Relaxed structures from a DFT study of 2,2,6,6-tetramethyl-3,5-heptanedione (enol) adsorbed on bare Cu(111)

They can include metastable forms and reference structures, such as a clean host or a free molecule. Learned potentials proposed many of the starting structures, and made any amorphous part.

A slab (C11Cu108H20O2), relaxed in r2SCAN+rVV10 with the first 54 atoms held:
141
Lattice="13.0813 0 0 -6.5407 11.3288 0 0 0 30" pbc="T T F"
Cu 2.907 0 5
Cu 7.267 0 5
Cu 11.628 0 5
Cu 0.727 1.259 5
Cu 5.087 1.259 5
Cu 9.448 1.259 5
Cu -1.454 2.518 5
Cu 2.907 2.518 5
Cu 7.267 2.518 5
Cu 0.727 3.776 5
Cu 5.087 3.776 5
Cu 9.448 3.776 5
Cu -1.454 5.035 5
Cu 2.907 5.035 5
Cu 7.267 5.035 5
Cu -3.634 6.294 5
Cu 0.727 6.294 5
Cu 5.087 6.294 5
Cu -1.454 7.553 5
Cu 2.907 7.553 5
Cu 7.267 7.553 5
Cu -3.634 8.811 5
Cu 0.727 8.811 5
Cu 5.087 8.811 5
Cu -5.814 10.07 5
Cu -1.454 10.07 5
Cu 2.907 10.07 5
Cu 1.454 0 7.056
Cu 5.814 0 7.056
Cu 10.174 0 7.056
Cu -0.727 1.259 7.056
Cu 3.634 1.259 7.056
Cu 7.994 1.259 7.056
Cu 1.454 2.518 7.056
Cu 5.814 2.518 7.056
Cu 10.174 2.518 7.056
Cu -0.727 3.776 7.056
Cu 3.634 3.776 7.056
Cu 7.994 3.776 7.056
Cu -2.907 5.035 7.056
Cu 1.454 5.035 7.056
Cu 5.814 5.035 7.056
Cu -0.727 6.294 7.056
Cu 3.634 6.294 7.056
Cu 7.994 6.294 7.056
Cu -2.907 7.553 7.056
Cu 1.454 7.553 7.056
Cu 5.814 7.553 7.056
Cu -5.087 8.811 7.056
Cu -0.727 8.811 7.056
Cu 3.634 8.811 7.056
Cu -2.907 10.07 7.056
Cu 1.454 10.07 7.056
Cu 5.814 10.07 7.056
Cu 2.176 1.248 9.097
Cu 6.533 1.245 9.099
Cu 10.892 1.248 9.099
Cu -0.009 2.504 9.1
Cu 4.355 2.505 9.1
Cu 8.712 2.504 9.094
Cu 2.178 3.765 9.092
Cu 6.532 3.761 9.098
Cu 10.9 3.774 9.131
Cu -0.019 5.025 9.122
Cu 4.355 5.022 9.099
Cu 8.71 5.019 9.093
Cu -2.182 6.272 9.12
Cu 2.175 6.279 9.097
Cu 6.532 6.281 9.099
Cu -0.005 7.54 9.099
Cu 4.352 7.538 9.099
Cu 8.712 7.542 9.092
Cu -2.189 8.8 9.094
Cu 2.173 8.795 9.097
Cu 6.531 8.801 9.097
Cu -4.369 10.062 9.095
Cu -0.008 10.056 9.097
Cu 4.35 10.055 9.095
Cu -2.188 11.318 9.098
Cu 2.171 11.312 9.095
Cu 6.533 11.317 9.098
Cu 0.725 1.233 11.13
Cu 5.077 1.24 11.14
Cu 9.427 1.237 11.124
Cu 2.901 2.497 11.139
Cu 7.25 2.496 11.14
Cu 11.619 2.483 11.14
Cu 0.736 3.753 11.113
Cu 5.076 3.756 11.141
Cu 9.417 3.752 11.133
Cu 2.901 5.016 11.138
Cu 7.247 5.013 11.136
Cu 0.732 6.286 11.133
Cu 5.075 6.274 11.14
Cu 9.417 6.276 11.111
Cu 2.9 7.536 11.142
Cu 7.248 7.537 11.133
Cu -1.462 7.551 11.122
Cu -3.651 8.799 11.123
Cu 0.72 8.798 11.139
Cu 5.074 8.789 11.137
Cu 2.893 10.048 11.134
Cu 7.256 10.05 11.138
Cu -1.463 10.06 11.134
Cu -3.643 11.309 11.14
Cu 0.713 11.309 11.138
Cu 5.074 11.298 11.125
Cu -1.465 5.025 11.247
H -2.186 7.594 13.348
H 11.238 0.071 13.561
H -0.975 3.56 13.581
O -1.345 5.062 13.596
H 8.607 6.48 13.579
H 8.856 0.996 13.71
O -1.135 2.587 13.842
C -2.29 5.041 14.444
C -2.058 7.534 14.437
C 10.881 2.613 14.619
H -0.988 7.459 14.636
C 11.309 0.144 14.652
C 8.761 6.48 14.664
C 8.973 1.032 14.798
H 12.36 0.281 14.907
C 10.269 3.809 14.918
H -2.436 8.467 14.859
C -2.829 6.351 15.009
H 8.167 5.667 15.085
H 8.376 7.426 15.053
H 4.423 10.526 15.07
H 8.648 0.07 15.201
C 10.438 1.282 15.185
H 8.309 1.809 15.18
H 9.428 3.81 15.595
C -2.655 6.331 16.538
C 10.563 1.341 16.718
H -1.606 6.201 16.811
H -3 7.283 16.949
H 11.592 1.547 17.019
H 9.849 5.533 17.005
H 10.269 0.378 17.139
H 9.919 2.111 17.145

A slab (C11Cu108H20O2), relaxed in r2SCAN+rVV10 with the first 54 atoms held:
141
Lattice="13.0813 0 0 -6.5407 11.3288 0 0 0 30" pbc="T T F"
Cu 2.907 0 5
Cu 7.267 0 5
Cu 11.628 0 5
Cu 0.727 1.259 5
Cu 5.087 1.259 5
Cu 9.448 1.259 5
Cu -1.454 2.518 5
Cu 2.907 2.518 5
Cu 7.267 2.518 5
Cu 0.727 3.776 5
Cu 5.087 3.776 5
Cu 9.448 3.776 5
Cu -1.454 5.035 5
Cu 2.907 5.035 5
Cu 7.267 5.035 5
Cu -3.634 6.294 5
Cu 0.727 6.294 5
Cu 5.087 6.294 5
Cu -1.454 7.553 5
Cu 2.907 7.553 5
Cu 7.267 7.553 5
Cu -3.634 8.811 5
Cu 0.727 8.811 5
Cu 5.087 8.811 5
Cu -5.814 10.07 5
Cu -1.454 10.07 5
Cu 2.907 10.07 5
Cu 1.454 0 7.056
Cu 5.814 0 7.056
Cu 10.174 0 7.056
Cu -0.727 1.259 7.056
Cu 3.634 1.259 7.056
Cu 7.994 1.259 7.056
Cu 1.454 2.518 7.056
Cu 5.814 2.518 7.056
Cu 10.174 2.518 7.056
Cu -0.727 3.776 7.056
Cu 3.634 3.776 7.056
Cu 7.994 3.776 7.056
Cu -2.907 5.035 7.056
Cu 1.454 5.035 7.056
Cu 5.814 5.035 7.056
Cu -0.727 6.294 7.056
Cu 3.634 6.294 7.056
Cu 7.994 6.294 7.056
Cu -2.907 7.553 7.056
Cu 1.454 7.553 7.056
Cu 5.814 7.553 7.056
Cu -5.087 8.811 7.056
Cu -0.727 8.811 7.056
Cu 3.634 8.811 7.056
Cu -2.907 10.07 7.056
Cu 1.454 10.07 7.056
Cu 5.814 10.07 7.056
Cu 2.174 1.244 9.099
Cu 10.897 1.249 9.092
Cu 6.537 1.257 9.127
Cu -0.004 2.505 9.098
Cu 4.35 2.5 9.093
Cu 8.7 2.507 9.123
Cu 2.173 3.763 9.1
Cu 6.538 3.755 9.125
Cu 10.895 3.764 9.095
Cu -0.006 5.021 9.099
Cu 4.351 5.024 9.092
Cu 8.712 5.024 9.101
Cu -2.184 6.28 9.096
Cu 2.172 6.281 9.1
Cu 6.53 6.281 9.098
Cu -0.008 7.537 9.096
Cu 4.35 7.544 9.097
Cu 8.714 7.541 9.096
Cu -2.187 8.796 9.097
Cu 2.17 8.797 9.097
Cu 6.532 8.802 9.096
Cu -4.367 10.057 9.098
Cu -0.01 10.056 9.096
Cu 4.353 10.06 9.095
Cu -2.187 11.313 9.097
Cu 2.171 11.315 9.095
Cu 6.536 11.318 9.096
Cu 0.715 1.24 11.139
Cu 5.058 1.233 11.133
Cu 9.452 1.235 11.112
Cu 2.888 2.496 11.14
Cu 11.622 2.501 11.133
Cu 0.715 3.757 11.141
Cu 5.051 3.758 11.109
Cu 9.452 3.768 11.133
Cu -1.46 5.018 11.142
Cu 2.888 5.018 11.14
Cu 7.258 5.034 11.134
Cu 0.714 6.274 11.14
Cu 5.064 6.279 11.127
Cu 9.445 6.281 11.129
Cu -1.462 7.534 11.138
Cu 2.892 7.534 11.141
Cu 7.258 7.547 11.124
Cu -3.641 8.796 11.135
Cu 0.713 8.785 11.135
Cu 5.074 8.793 11.136
Cu -1.467 10.048 11.138
Cu 2.901 10.043 11.126
Cu 7.257 10.056 11.136
Cu -3.649 11.307 11.142
Cu 0.716 11.294 11.124
Cu 5.083 11.306 11.132
Cu 7.258 2.495 11.252
H 8.13 0.058 13.361
H 7.41 7.544 13.531
H 10.354 1.304 13.579
O 7.159 2.535 13.601
H 6.708 4.013 13.577
H -3.253 6.741 13.736
O 6.812 4.995 13.833
C 8.009 0.108 14.45
C 8.095 2.611 14.455
C 7.868 5.032 14.621
C 7.319 7.476 14.621
H 6.938 0.119 14.66
C 10.206 1.294 14.665
C -3.389 6.706 14.822
C 8.541 3.871 14.932
H 6.27 7.29 14.853
H 1.906 10.528 14.869
C 8.712 1.335 15.018
H 7.609 8.443 15.036
H 10.648 0.372 15.05
H 10.754 2.14 15.083
H -2.696 5.965 15.223
C 8.233 6.388 15.182
H -3.119 7.685 15.225
H 9.375 3.92 15.615
C 8.546 1.345 16.548
C 8.078 6.335 16.713
H 7.493 1.416 16.827
H 8.945 0.414 16.956
H 9.081 2.174 17.013
H 7.054 6.084 16.993
H 8.319 7.315 17.131
H 8.748 5.599 17.159

A slab (C11Cu108H20O2), relaxed in r2SCAN+rVV10 with the first 54 atoms held:
141
Lattice="13.0813 0 0 -6.5407 11.3288 0 0 0 30" pbc="T T F"
Cu 2.907 0 5
Cu 7.267 0 5
Cu 11.628 0 5
Cu 0.727 1.259 5
Cu 5.087 1.259 5
Cu 9.448 1.259 5
Cu -1.454 2.518 5
Cu 2.907 2.518 5
Cu 7.267 2.518 5
Cu 0.727 3.776 5
Cu 5.087 3.776 5
Cu 9.448 3.776 5
Cu -1.454 5.035 5
Cu 2.907 5.035 5
Cu 7.267 5.035 5
Cu -3.634 6.294 5
Cu 0.727 6.294 5
Cu 5.087 6.294 5
Cu -1.454 7.553 5
Cu 2.907 7.553 5
Cu 7.267 7.553 5
Cu -3.634 8.811 5
Cu 0.727 8.811 5
Cu 5.087 8.811 5
Cu -5.814 10.07 5
Cu -1.454 10.07 5
Cu 2.907 10.07 5
Cu 1.454 0 7.056
Cu 5.814 0 7.056
Cu 10.174 0 7.056
Cu -0.727 1.259 7.056
Cu 3.634 1.259 7.056
Cu 7.994 1.259 7.056
Cu 1.454 2.518 7.056
Cu 5.814 2.518 7.056
Cu 10.174 2.518 7.056
Cu -0.727 3.776 7.056
Cu 3.634 3.776 7.056
Cu 7.994 3.776 7.056
Cu -2.907 5.035 7.056
Cu 1.454 5.035 7.056
Cu 5.814 5.035 7.056
Cu -0.727 6.294 7.056
Cu 3.634 6.294 7.056
Cu 7.994 6.294 7.056
Cu -2.907 7.553 7.056
Cu 1.454 7.553 7.056
Cu 5.814 7.553 7.056
Cu -5.087 8.811 7.056
Cu -0.727 8.811 7.056
Cu 3.634 8.811 7.056
Cu -2.907 10.07 7.056
Cu 1.454 10.07 7.056
Cu 5.814 10.07 7.056
Cu 2.176 1.247 9.098
Cu 6.534 1.244 9.1
Cu 10.891 1.246 9.096
Cu -0.008 2.503 9.097
Cu 4.355 2.504 9.1
Cu 8.712 2.503 9.094
Cu 2.178 3.764 9.092
Cu 6.532 3.759 9.099
Cu 10.899 3.775 9.13
Cu -0.02 5.024 9.125
Cu 4.356 5.021 9.099
Cu 8.71 5.018 9.093
Cu -2.181 6.27 9.123
Cu 2.175 6.278 9.097
Cu 6.532 6.28 9.099
Cu -0.005 7.54 9.099
Cu 4.353 7.537 9.098
Cu 8.713 7.541 9.092
Cu -2.188 8.799 9.095
Cu 2.173 8.794 9.096
Cu 6.532 8.8 9.097
Cu -4.369 10.062 9.095
Cu -0.007 10.056 9.098
Cu 4.351 10.054 9.095
Cu -2.187 11.317 9.098
Cu 2.17 11.312 9.096
Cu 6.534 11.316 9.097
Cu 0.724 1.232 11.132
Cu 5.077 1.238 11.14
Cu 9.428 1.237 11.127
Cu 2.902 2.495 11.14
Cu 7.252 2.493 11.144
Cu 11.619 2.48 11.128
Cu 9.419 3.748 11.133
Cu 0.737 3.75 11.112
Cu 5.077 3.755 11.141
Cu 2.901 5.015 11.138
Cu 7.248 5.011 11.135
Cu 0.731 6.284 11.133
Cu 5.075 6.273 11.14
Cu 9.417 6.274 11.11
Cu -1.461 7.549 11.122
Cu 2.9 7.534 11.141
Cu 7.249 7.536 11.134
Cu -3.651 8.797 11.123
Cu 0.719 8.796 11.14
Cu 5.075 8.787 11.136
Cu 2.892 10.046 11.13
Cu 7.257 10.049 11.139
Cu -1.463 10.058 11.135
Cu -3.643 11.308 11.14
Cu 0.715 11.308 11.142
Cu 5.077 11.298 11.122
Cu -1.465 5.017 11.261
H -2.295 7.434 13.315
H -0.844 3.455 13.608
O -1.35 4.963 13.573
H 8.577 6.178 13.58
H 10.019 0.205 13.712
H 11.78 0.045 13.814
O -0.921 2.506 13.946
C 10.858 0.068 14.401
C -2.162 7.413 14.404
C -2.239 4.912 14.473
H -1.089 7.412 14.602
C 8.731 6.219 14.665
C 11.133 2.507 14.778
H -2.598 8.332 14.802
H 4.197 10.427 14.888
C 10.44 3.666 15.033
C -2.854 6.2 15.011
H 8.283 7.146 15.029
H 8.194 5.378 15.108
C 10.892 1.181 15.456
H 8.73 1.39 15.6
H 9.632 3.644 15.745
H -0.062 0.923 15.858
C 9.584 1.17 16.244
C 12.079 0.941 16.408
C -2.679 6.239 16.54
H 9.434 0.178 16.672
H -1.625 6.174 16.816
H -3.073 7.184 16.918
H 5.409 11.308 16.908
H 9.867 5.429 17.036
H 9.598 1.887 17.067
H -0.947 1.722 17.17

A slab (C11Cu108H20O2), relaxed in r2SCAN+rVV10 with the first 54 atoms held:
141
Lattice="13.0813 0 0 -6.5407 11.3288 0 0 0 30" pbc="T T F"
Cu 2.907 0 5
Cu 7.267 0 5
Cu 11.628 0 5
Cu 0.727 1.259 5
Cu 5.087 1.259 5
Cu 9.448 1.259 5
Cu -1.454 2.518 5
Cu 2.907 2.518 5
Cu 7.267 2.518 5
Cu 0.727 3.776 5
Cu 5.087 3.776 5
Cu 9.448 3.776 5
Cu -1.454 5.035 5
Cu 2.907 5.035 5
Cu 7.267 5.035 5
Cu -3.634 6.294 5
Cu 0.727 6.294 5
Cu 5.087 6.294 5
Cu -1.454 7.553 5
Cu 2.907 7.553 5
Cu 7.267 7.553 5
Cu -3.634 8.811 5
Cu 0.727 8.811 5
Cu 5.087 8.811 5
Cu -5.814 10.07 5
Cu -1.454 10.07 5
Cu 2.907 10.07 5
Cu 1.454 0 7.056
Cu 5.814 0 7.056
Cu 10.174 0 7.056
Cu -0.727 1.259 7.056
Cu 3.634 1.259 7.056
Cu 7.994 1.259 7.056
Cu 1.454 2.518 7.056
Cu 5.814 2.518 7.056
Cu 10.174 2.518 7.056
Cu -0.727 3.776 7.056
Cu 3.634 3.776 7.056
Cu 7.994 3.776 7.056
Cu -2.907 5.035 7.056
Cu 1.454 5.035 7.056
Cu 5.814 5.035 7.056
Cu -0.727 6.294 7.056
Cu 3.634 6.294 7.056
Cu 7.994 6.294 7.056
Cu -2.907 7.553 7.056
Cu 1.454 7.553 7.056
Cu 5.814 7.553 7.056
Cu -5.087 8.811 7.056
Cu -0.727 8.811 7.056
Cu 3.634 8.811 7.056
Cu -2.907 10.07 7.056
Cu 1.454 10.07 7.056
Cu 5.814 10.07 7.056
Cu 2.177 1.236 9.127
Cu 6.535 1.245 9.097
Cu 10.892 1.246 9.095
Cu -0.006 2.505 9.1
Cu 4.357 2.506 9.095
Cu 8.712 2.505 9.098
Cu 2.171 3.766 9.093
Cu 6.533 3.762 9.1
Cu 10.891 3.766 9.096
Cu -0.01 5.025 9.097
Cu 4.352 5.021 9.1
Cu 8.709 5.02 9.096
Cu -2.191 6.28 9.094
Cu 2.172 6.28 9.1
Cu 6.53 6.277 9.098
Cu -0.005 7.539 9.097
Cu 4.352 7.536 9.099
Cu 8.708 7.537 9.091
Cu -2.187 8.797 9.095
Cu 2.174 8.795 9.096
Cu 6.533 8.796 9.095
Cu -4.363 10.07 9.124
Cu -0.006 10.057 9.097
Cu 4.352 10.051 9.094
Cu -2.199 11.317 9.126
Cu 2.175 11.314 9.096
Cu 6.533 11.317 9.101
Cu 0.697 1.244 11.137
Cu 9.43 1.237 11.133
Cu 5.09 1.253 11.131
Cu 2.904 2.52 11.114
Cu 7.26 2.5 11.143
Cu 11.603 2.503 11.125
Cu 0.716 3.767 11.129
Cu 5.08 3.762 11.142
Cu 9.431 3.758 11.137
Cu -1.467 5.015 11.137
Cu 2.896 5.021 11.142
Cu 7.254 5.016 11.141
Cu 0.716 6.274 11.141
Cu 5.075 6.273 11.142
Cu 9.434 6.266 11.131
Cu -1.461 7.521 11.125
Cu 2.897 7.531 11.14
Cu 7.25 7.527 11.136
Cu -3.649 8.774 11.113
Cu 0.723 8.786 11.134
Cu 5.071 8.785 11.138
Cu -1.452 10.04 11.123
Cu 2.892 10.047 11.135
Cu 7.241 10.038 11.131
Cu 0.719 11.309 11.135
Cu 5.065 11.301 11.12
Cu -3.641 11.306 11.251
H -1.716 9.515 13.346
H 11.366 1.92 13.531
O 2.96 0.1 13.589
H 1.797 1.123 13.579
H -3.757 7.994 13.585
H 4.575 10.706 13.704
O 0.858 1.425 13.836
C -1.711 9.663 14.433
C -4.033 10.6 14.437
C 0.389 0.463 14.607
C 11.463 1.962 14.621
H -1.288 10.649 14.627
C -3.683 8.137 14.669
C 4.655 10.808 14.791
H -1.022 2.841 14.867
H -1.056 8.901 14.86
C -5.369 10.7 14.907
H 10.461 2.089 15.036
C -3.116 9.523 15.006
H -3.018 7.363 15.059
H 8.404 7.981 15.093
C 12.081 0.677 15.168
H 5.042 9.869 15.188
H 3.648 10.962 15.187
H 7.325 9.951 15.581
C -3.053 9.695 16.535
C 12.188 0.776 16.7
H -2.685 10.688 16.801
H -2.366 8.954 16.949
H -0.245 1.603 16.995
H -4.027 9.553 17.003
H 11.195 0.952 17.118
H 6.042 11.186 17.136

The free adsorbate (C11H20O2), relaxed in r2SCAN+rVV10:
33
C11H20O2
C 1.576 -2.563 -0.486
C 2.243 -1.24 -0.084
C 3.607 -1.129 -0.758
C 2.417 -1.192 1.442
C 1.353 -0.075 -0.512
O 1.816 0.804 -1.28
C 0.013 0.009 -0.034
C -0.785 1.065 -0.416
O -0.318 1.992 -1.216
C -2.215 1.245 0.057
C -2.202 1.45 1.581
C -3.025 -0.015 -0.283
C -2.859 2.459 -0.613
H 0.614 -2.702 0.008
H 2.222 -3.398 -0.206
H 1.414 -2.607 -1.565
H 4.103 -0.196 -0.492
H 3.513 -1.153 -1.844
H 4.239 -1.962 -0.444
H 1.464 -1.299 1.962
H 2.871 -0.25 1.753
H 3.07 -2.007 1.761
H -0.381 -0.747 0.628
H 0.661 1.69 -1.406
H -1.617 2.331 1.85
H -3.223 1.595 1.938
H -1.777 0.588 2.096
H -4.058 0.118 0.046
H -3.03 -0.197 -1.359
H -2.624 -0.9 0.21
H -3.885 2.562 -0.256
H -2.88 2.35 -1.697
H -2.317 3.375 -0.381

A slab (C11Cu108H20O2), relaxed in rev-vdW-DF2 with the first 54 atoms held:
141
Lattice="13.2553 0 0 -6.6277 11.4794 0 0 0 30.399" pbc="T T F"
Cu 2.946 0 5.066
Cu 7.364 0 5.066
Cu 11.783 0 5.066
Cu 0.737 1.276 5.066
Cu 5.155 1.276 5.066
Cu 9.574 1.276 5.066
Cu -1.473 2.551 5.066
Cu 2.946 2.551 5.066
Cu 7.364 2.551 5.066
Cu 0.737 3.826 5.066
Cu 5.155 3.826 5.066
Cu 9.574 3.826 5.066
Cu -1.473 5.102 5.066
Cu 2.946 5.102 5.066
Cu 7.364 5.102 5.066
Cu -3.682 6.378 5.066
Cu 0.737 6.378 5.066
Cu 5.155 6.378 5.066
Cu -1.473 7.654 5.066
Cu 2.946 7.654 5.066
Cu 7.364 7.654 5.066
Cu -3.682 8.928 5.066
Cu 0.737 8.928 5.066
Cu 5.155 8.928 5.066
Cu -5.891 10.204 5.066
Cu -1.473 10.204 5.066
Cu 2.946 10.204 5.066
Cu 1.473 0 7.15
Cu 5.891 0 7.15
Cu 10.309 0 7.15
Cu -0.737 1.276 7.15
Cu 3.682 1.276 7.15
Cu 8.1 1.276 7.15
Cu 1.473 2.551 7.15
Cu 5.891 2.551 7.15
Cu 10.309 2.551 7.15
Cu -0.737 3.826 7.15
Cu 3.682 3.826 7.15
Cu 8.1 3.826 7.15
Cu -2.946 5.102 7.15
Cu 1.473 5.102 7.15
Cu 5.891 5.102 7.15
Cu -0.737 6.378 7.15
Cu 3.682 6.378 7.15
Cu 8.1 6.378 7.15
Cu -2.946 7.654 7.15
Cu 1.473 7.654 7.15
Cu 5.891 7.654 7.15
Cu -5.155 8.928 7.15
Cu -0.737 8.928 7.15
Cu 3.682 8.928 7.15
Cu -2.946 10.204 7.15
Cu 1.473 10.204 7.15
Cu 5.891 10.204 7.15
Cu 2.202 1.254 9.233
Cu 6.619 1.258 9.218
Cu 11.034 1.258 9.215
Cu -0.009 2.535 9.219
Cu 4.413 2.535 9.215
Cu 8.826 2.534 9.218
Cu 2.199 3.813 9.214
Cu 6.618 3.809 9.22
Cu 11.034 3.812 9.216
Cu -0.012 5.088 9.217
Cu 4.408 5.085 9.219
Cu 8.824 5.084 9.216
Cu -2.222 6.361 9.215
Cu 2.199 6.361 9.219
Cu 6.615 6.358 9.218
Cu -0.009 7.636 9.217
Cu 4.408 7.634 9.219
Cu 8.823 7.634 9.212
Cu -2.219 8.911 9.214
Cu 2.2 8.91 9.217
Cu 6.617 8.911 9.216
Cu -4.427 10.195 9.232
Cu -0.009 10.187 9.217
Cu 4.407 10.183 9.216
Cu -2.226 11.464 9.234
Cu 2.2 11.461 9.217
Cu 6.617 11.464 9.22
Cu 9.553 1.248 11.283
Cu 0.712 1.254 11.286
Cu 5.148 1.256 11.285
Cu 2.938 2.54 11.266
Cu 7.351 2.526 11.292
Cu 11.758 2.528 11.274
Cu 0.722 3.809 11.28
Cu 5.143 3.804 11.291
Cu 9.553 3.802 11.287
Cu -1.49 5.077 11.286
Cu 2.931 5.08 11.29
Cu 7.348 5.077 11.29
Cu 9.557 6.347 11.283
Cu 0.721 6.353 11.291
Cu 5.139 6.352 11.291
Cu -1.487 7.621 11.279
Cu 2.931 7.627 11.29
Cu 7.344 7.624 11.284
Cu -3.702 8.893 11.266
Cu 0.725 8.9 11.287
Cu 5.137 8.9 11.29
Cu -1.482 10.172 11.275
Cu 2.928 10.176 11.286
Cu 7.339 10.173 11.286
Cu 5.133 11.45 11.278
Cu -3.696 11.452 11.348
Cu 0.723 11.453 11.288
H -2.035 9.545 13.66
H 11.731 2.386 13.773
H -4.255 8.245 13.838
H 1.918 1.22 13.93
H 4.613 11.342 13.947
O 2.967 0.158 14.009
O 0.981 1.634 14.15
C -2.016 9.617 14.761
C -4.218 10.825 14.818
C 0.404 0.737 14.933
C 11.793 2.422 14.874
C -4.163 8.323 14.935
H -1.47 10.536 15.02
C 4.661 11.447 15.043
H -0.789 3.248 15.141
H -1.456 8.75 15.143
H 10.786 2.647 15.258
H -3.592 7.449 15.286
C -3.433 9.618 15.338
C -5.55 11.055 15.271
H 10.278 0.217 15.403
C 12.272 1.083 15.448
H 8.079 8.267 15.36
H 4.946 10.472 15.464
H 7.228 10.34 15.936
C -3.353 9.712 16.876
C 12.335 1.186 16.988
H -2.865 10.648 17.189
H -0.204 1.959 17.301
H -2.758 8.87 17.261
H -4.346 9.668 17.344
H 12.634 0.232 17.446
H 11.342 1.457 17.377

A slab (C11Cu108H20O2), relaxed in vdW-DF2 with the first 54 atoms held:
141
Lattice="13.7917 0 0 -6.8958 11.9439 0 0 0 31.629" pbc="T T F"
Cu 3.065 0 5.271
Cu 7.662 0 5.271
Cu 12.259 0 5.271
Cu 0.766 1.327 5.271
Cu 5.363 1.327 5.271
Cu 9.961 1.327 5.271
Cu -1.533 2.655 5.271
Cu 3.065 2.655 5.271
Cu 7.662 2.655 5.271
Cu 0.767 3.981 5.271
Cu 5.363 3.981 5.271
Cu 9.961 3.981 5.271
Cu -1.533 5.308 5.271
Cu 3.065 5.308 5.271
Cu 7.662 5.308 5.271
Cu -3.831 6.636 5.271
Cu 0.766 6.636 5.271
Cu 5.363 6.636 5.271
Cu -1.533 7.963 5.271
Cu 3.065 7.963 5.271
Cu 7.662 7.963 5.271
Cu -3.831 9.289 5.271
Cu 0.767 9.289 5.271
Cu 5.363 9.289 5.271
Cu -6.13 10.617 5.271
Cu -1.533 10.617 5.271
Cu 3.065 10.617 5.271
Cu 1.533 0 7.439
Cu 6.13 0 7.439
Cu 10.726 0 7.439
Cu -0.766 1.327 7.439
Cu 3.831 1.327 7.439
Cu 8.428 1.327 7.439
Cu 1.533 2.655 7.439
Cu 6.13 2.655 7.439
Cu 10.726 2.655 7.439
Cu -0.766 3.981 7.439
Cu 3.831 3.981 7.439
Cu 8.428 3.981 7.439
Cu -3.065 5.308 7.439
Cu 1.533 5.308 7.439
Cu 6.13 5.308 7.439
Cu -0.767 6.636 7.439
Cu 3.831 6.636 7.439
Cu 8.428 6.636 7.439
Cu -3.065 7.963 7.439
Cu 1.533 7.963 7.439
Cu 6.13 7.963 7.439
Cu -5.363 9.289 7.439
Cu -0.767 9.289 7.439
Cu 3.831 9.289 7.439
Cu -3.065 10.617 7.439
Cu 1.533 10.617 7.439
Cu 6.13 10.617 7.439
Cu 2.285 1.298 9.595
Cu 6.882 1.299 9.59
Cu 11.475 1.299 9.585
Cu -0.016 2.629 9.588
Cu 4.585 2.627 9.587
Cu 9.177 2.627 9.589
Cu 2.282 3.957 9.585
Cu 6.88 3.953 9.591
Cu 11.475 3.956 9.587
Cu -0.018 5.284 9.588
Cu 4.581 5.281 9.59
Cu 9.176 5.28 9.588
Cu -2.316 6.608 9.587
Cu 2.282 6.608 9.59
Cu 6.878 6.606 9.589
Cu -0.015 7.935 9.588
Cu 4.581 7.933 9.59
Cu 9.175 7.933 9.585
Cu -2.314 9.262 9.585
Cu 2.283 9.261 9.588
Cu 6.879 9.261 9.587
Cu -4.612 10.594 9.595
Cu -0.014 10.589 9.588
Cu 4.58 10.586 9.586
Cu -2.317 11.918 9.598
Cu 2.283 11.915 9.588
Cu 6.88 11.917 9.587
Cu 0.736 1.289 11.74
Cu 5.346 1.291 11.748
Cu 9.933 1.284 11.746
Cu 3.046 2.625 11.729
Cu 12.228 2.615 11.737
Cu 0.742 3.946 11.744
Cu 9.936 6.591 11.746
Cu -1.556 7.917 11.743
Cu 7.635 7.92 11.748
Cu -3.859 9.243 11.73
Cu 0.744 9.246 11.749
Cu -1.552 10.57 11.737
Cu 3.039 10.574 11.748
Cu 7.633 10.574 11.748
Cu 5.336 11.899 11.736
Cu 7.64 2.613 11.753
Cu 5.342 3.943 11.752
Cu 9.934 3.941 11.751
Cu -1.558 5.267 11.751
Cu 3.041 5.271 11.752
Cu 7.638 5.268 11.752
Cu 0.741 6.595 11.753
Cu 5.339 6.595 11.752
Cu 3.041 7.922 11.752
Cu 5.338 9.246 11.751
Cu -3.854 11.905 11.774
Cu 0.743 11.902 11.751
H -1.93 10.28 14.424
H 12.286 2.283 14.503
H -4.121 8.872 14.482
H 5.121 11.636 14.554
H 1.986 1.44 14.66
O 3.213 0.334 14.783
O 1.04 1.714 14.886
C -1.945 10.296 15.517
C 12.307 2.27 15.596
C -4.058 8.9 15.574
C -4.218 11.428 15.555
C 5.113 11.701 15.646
C 0.542 0.73 15.658
H -1.447 11.213 15.838
H -0.903 3.132 15.927
H -3.461 8.042 15.898
H -1.369 9.439 15.877
H 11.281 2.385 15.954
H -5.069 8.779 15.971
H 5.459 10.744 16.043
C -5.587 11.576 15.989
H 4.08 11.852 15.968
C 12.891 0.942 16.138
C -3.39 10.218 16.06
H -6.024 10.818 16.621
C -3.351 10.242 17.616
C 12.88 0.985 17.696
H 11.86 1.154 18.049
H -2.734 9.416 17.978
H -2.916 11.176 17.981
H 13.239 0.049 18.127
H -0.281 1.797 18.067
H -4.345 10.135 18.053
